Relaxed crystal structures

La2ThSnS3 (Cc), relaxed in r2SCAN+rVV10:
{"group": "Cc", "cell": {"a": 8.927, "b": 12.824, "c": 7.597, "beta": 125.53}, "sites": [["Th", "4a", 0.9375, 0.1848, 0.375], ["La", "4a", 0.2848, 0.9329, 0.6112], ["La", "4a", 0.742, 0.8697, 0.2301], ["S", "4a", -0.0152, -0.0027, 0.1365], ["S", "4a", 0.5873, 0.2496, 0.3291], ["S", "4a", 0.8046, 0.6771, 0.4885], ["Sn", "4a", 0.5667, 0.0799, -0.009]]}

Th2SnS5 (Pbam), relaxed in r2SCAN+rVV10:
{"group": "Pbam", "cell": {"a": 7.564, "b": 12.04, "c": 4.044}, "sites": [["Th", "4h", 0.0197, 0.3226, 0.5], ["Sn", "2a", 0, 0, 0], ["S", "2c", 0, 0.5, 0], ["S", "4h", 0.1665, 0.1096, 0.5], ["S", "4g", 0.3148, 0.3006, 0]]}

La2ThSnS6 (P21/m), relaxed in r2SCAN+rVV10:
{"group": "P2_1/m", "cell": {"a": 7.608, "b": 4.186, "c": 15.623, "beta": 88.62}, "sites": [["Th", "2e", 0.7504, 0.25, 0.5364], ["La", "2e", 0.2595, 0.25, 0.9563], ["La", "2e", 0.1247, 0.25, 0.2118], ["Sn", "2e", 0.6116, 0.25, 0.2721], ["S", "2e", 0.0289, 0.25, 0.4037], ["S", "2e", 0.5059, 0.25, 0.1085], ["S", "2e", 0.3737, 0.25, 0.5608], ["S", "2e", 0.8737, 0.25, 0.931], ["S", "2e", 0.6724, 0.25, 0.7141], ["S", "2e", 0.1639, 0.25, 0.7774]]}

La2ThSnS6 (P21/m), relaxed in r2SCAN+rVV10:
{"group": "P2_1/m", "cell": {"a": 7.607, "b": 4.064, "c": 15.897, "beta": 89.44}, "sites": [["Sn", "2e", 0.7933, 0.25, 0.5606], ["La", "2e", 0.2662, 0.25, 0.9554], ["La", "2e", 0.1476, 0.25, 0.204], ["Th", "2e", 0.6491, 0.25, 0.309], ["S", "2e", 1.0087, 0.25, 0.3778], ["S", "2e", 0.5089, 0.25, 0.111], ["S", "2e", 0.3616, 0.25, 0.5728], ["S", "2e", 0.8755, 0.25, 0.932], ["S", "2e", 0.6372, 0.25, 0.7203], ["S", "2e", 0.1566, 0.25, 0.7796]]}

SnMo3S3 (P63/m), relaxed in r2SCAN+rVV10:
{"group": "P6_3/m", "cell": {"a": 8.134, "c": 4.509}, "sites": [["Sn", "2d", "2/3", "1/3", 0.25], ["Mo", "6h", 0.2142, 0.1494, 0.25], ["S", "6h", 0.1149, 0.3925, 0.25]]}
